Relaxed crystal structures

CaMg2Al2N4 (P4/m), relaxed in PBE:
{"group": "P4/m", "cell": {"a": 8.176, "c": 3.27}, "sites": [["Ca", "1a", 0, 0, 0], ["Ca", "1d", 0.5, 0.5, 0.5], ["Al", "4j", 0.2116, 0.3508, 0], ["Mg", "4k", 0.3427, 0.1214, 0.5], ["N", "4j", 0.425, 0.2509, 0], ["N", "4k", 0.1164, 0.2644, 0.5]]}

BaMg2Al2N4 (P4/m), relaxed in PBE:
{"group": "P4/m", "cell": {"a": 8.327, "c": 3.408}, "sites": [["Ba", "1a", 0, 0, 0], ["Ba", "1d", 0.5, 0.5, 0.5], ["Al", "4j", 0.21, 0.3545, 0], ["Mg", "4k", 0.3454, 0.121, 0.5], ["N", "4j", 0.4187, 0.2406, 0], ["N", "4k", 0.1212, 0.2774, 0.5]]}

MgBe2B2N4 (P4/m), relaxed in PBE:
{"group": "P4/m", "cell": {"a": 6.887, "c": 2.698}, "sites": [["Mg", "1a", 0, 0, 0], ["Mg", "1d", 0.5, 0.5, 0.5], ["B", "4j", 0.2141, 0.3544, 0], ["Be", "4k", 0.3297, 0.1269, 0.5], ["N", "4j", 0.4237, 0.2381, 0], ["N", "4k", 0.1127, 0.2742, 0.5]]}

CaBe2B2N4 (P4/m), relaxed in PBE:
{"group": "P4/m", "cell": {"a": 7.029, "c": 2.764}, "sites": [["Ca", "1a", 0, 0, 0], ["Ca", "1d", 0.5, 0.5, 0.5], ["B", "4j", 0.2075, 0.3587, 0], ["Be", "4k", 0.3325, 0.1265, 0.5], ["N", "4j", 0.421, 0.2291, 0], ["N", "4k", 0.1153, 0.2796, 0.5]]}

MgB4N4 (P-3m1), relaxed in PBE:
{"group": "P-3m1", "cell": {"a": 2.631, "c": 10.123}, "sites": [["Mg", "1a", 0, 0, 0], ["N", "2d", "1/3", "2/3", 0.1482], ["B", "2d", "2/3", "1/3", 0.2098], ["N", "2d", "2/3", "1/3", 0.3566], ["B", "2c", 0, 0, 0.4142]]}

MgBe4BN2 (R-3m), relaxed in PBE:
{"group": "R-3m", "cell": {"a": 3.025, "c": 23.643}, "sites": [["Mg", "3a", 0, 0, 0], ["B", "3b", 0, 0, 0.5], ["N", "6c", 0, 0, 0.2738], ["Be", "6c", 0, 0, 0.2], ["Be", "6c", 0, 0, 0.414]]}

Be4AlBN2 (R-3m), relaxed in PBE:
{"group": "R-3m", "cell": {"a": 3.041, "c": 22.685}, "sites": [["Al", "3a", 0, 0, 0], ["B", "3b", 0, 0, 0.5], ["N", "6c", 0, 0, 0.2815], ["Be", "6c", 0, 0, 0.1901], ["Be", "6c", 0, 0, 0.4182]]}

MgAlSiN3 (Cc), relaxed in PBE:
{"group": "Cc", "cell": {"a": 9.526, "b": 5.491, "c": 4.948, "beta": 90.07}, "sites": [["Mg", "4a", 0, 0.3304, 0], ["Si", "4a", 0.1669, 0.8371, 0.0106], ["Al", "4a", 0.8301, 0.8359, 0.014], ["N", "4a", 0.1831, 0.8656, 0.3697], ["N", "4a", 0.8078, 0.839, 0.3953], ["N", "4a", 0.0067, 0.2929, 0.4306]]}
